Relaxed structures: Mg2Ni4C

Films of Mg2Ni4C with (001) faces were cut to different thicknesses. Each has the bulk's composition, and bare surfaces. Indices refer to the conventional cell of the ordered crystal (I41/amd). The in-plane lattice was held at the bulk's, and all atoms relaxed.

Mg2Ni4C (I41/amd), relaxed in PBEsol (VASP):
{"group": "I4_1/amd", "origin": 2, "cell": {"a": 3.791, "c": 22.41}, "sites": [["C", "4b", 0, 0.25, 0.375], ["Mg", "8e", 0, 0.25, 0.7955], ["Ni", "8e", 0, 0.25, 0.1272], ["Ni", "8e", 0, 0.25, 0.2916]]}

The (001) surface of Mg2Ni4C (I41/amd), 5.6 Å film, relaxed in r2SCAN (VASP):
7
Lattice="3.8018 0 0 0 3.8018 0 0 0 16.7377" pbc="T T F"
Mg 0 1.901 6.36
Ni 1.901 0 6.581
Ni 0 0 8.369
C 1.901 0 8.369
Ni 1.901 1.901 8.369
Ni 1.901 0 10.157
Mg 0 1.901 10.378

The (001) surface of Mg2Ni4C (I41/amd), 5.6 Å film, relaxed in PBEsol (VASP):
7
Lattice="3.7913 0 0 0 3.7913 0 0 0 16.7377" pbc="T T F"
Mg 0 1.896 6.36
Ni 1.896 0 6.585
Ni 0 0 8.369
C 1.896 0 8.369
Ni 1.896 1.896 8.369
Ni 1.896 0 10.153
Mg 0 1.896 10.378

The (001) surface of Mg2Ni4C (I41/amd), 11.2 Å film, relaxed in r2SCAN (VASP):
14
Lattice="3.8018 0 0 0 3.8018 0 0 0 22.3404" pbc="T T F"
Mg 0 1.901 6.326
Ni 1.901 0 6.609
Ni 0 0 8.337
Ni 1.901 1.901 8.287
C 1.901 0 8.425
Mg 0 1.901 10.127
Ni 1.901 0 10.271
Ni 0 0 12.07
Mg 1.901 1.901 12.214
C 0 0 13.915
Ni 1.901 0 14.003
Ni 0 1.901 14.054
Ni 0 0 15.731
Mg 1.901 1.901 16.015

The (001) surface of Mg2Ni4C (I41/amd), 11.2 Å film, relaxed in PBEsol (VASP):
14
Lattice="3.7913 0 0 0 3.7913 0 0 0 22.3404" pbc="T T F"
Mg 0 1.896 6.32
Ni 1.896 0 6.616
Ni 0 0 8.331
Ni 1.896 1.896 8.284
C 1.896 0 8.43
Mg 0 1.896 10.12
Ni 1.896 0 10.269
Ni 0 0 12.071
Mg 1.896 1.896 12.22
C 0 0 13.911
Ni 1.896 0 14.009
Ni 0 1.896 14.056
Ni 0 0 15.724
Mg 1.896 1.896 16.021

The (001) surface of Mg2Ni4C (I41/amd), 16.8 Å film, relaxed in r2SCAN (VASP):
21
Lattice="3.8018 0 0 0 3.8018 0 0 0 27.9431" pbc="T T F"
Mg 0 1.901 6.328
Ni 1.901 0 6.609
Ni 0 0 8.339
Ni 1.901 1.901 8.289
C 1.901 0 8.425
Mg 0 1.901 10.127
Ni 1.901 0 10.271
Ni 0 0 12.096
Mg 1.901 1.901 12.186
Ni 1.901 0 13.919
C 0 0 13.972
Ni 0 1.901 14.024
Ni 0 0 15.847
Mg 1.901 1.901 15.757
Ni 0 1.901 17.672
Mg 1.901 0 17.816
C 0 1.901 19.518
Ni 0 0 19.604
Ni 1.901 1.901 19.654
Ni 0 1.901 21.334
Mg 1.901 0 21.615

The (001) surface of Mg2Ni4C (I41/amd), 16.8 Å film, relaxed in PBEsol (VASP):
21
Lattice="3.7913 0 0 0 3.7913 0 0 0 27.9431" pbc="T T F"
Mg 0 1.896 6.331
Ni 1.896 0 6.624
Ni 0 0 8.341
Ni 1.896 1.896 8.294
C 1.896 0 8.438
Mg 0 1.896 10.124
Ni 1.896 0 10.277
Ni 0 0 12.103
Mg 1.896 1.896 12.191
Ni 1.896 0 13.922
C 0 0 13.972
Ni 0 1.896 14.021
Ni 0 0 15.841
Mg 1.896 1.896 15.752
Ni 0 1.896 17.666
Mg 1.896 0 17.819
C 0 1.896 19.505
Ni 0 0 19.602
Ni 1.896 1.896 19.65
Ni 0 1.896 21.319
Mg 1.896 0 21.612
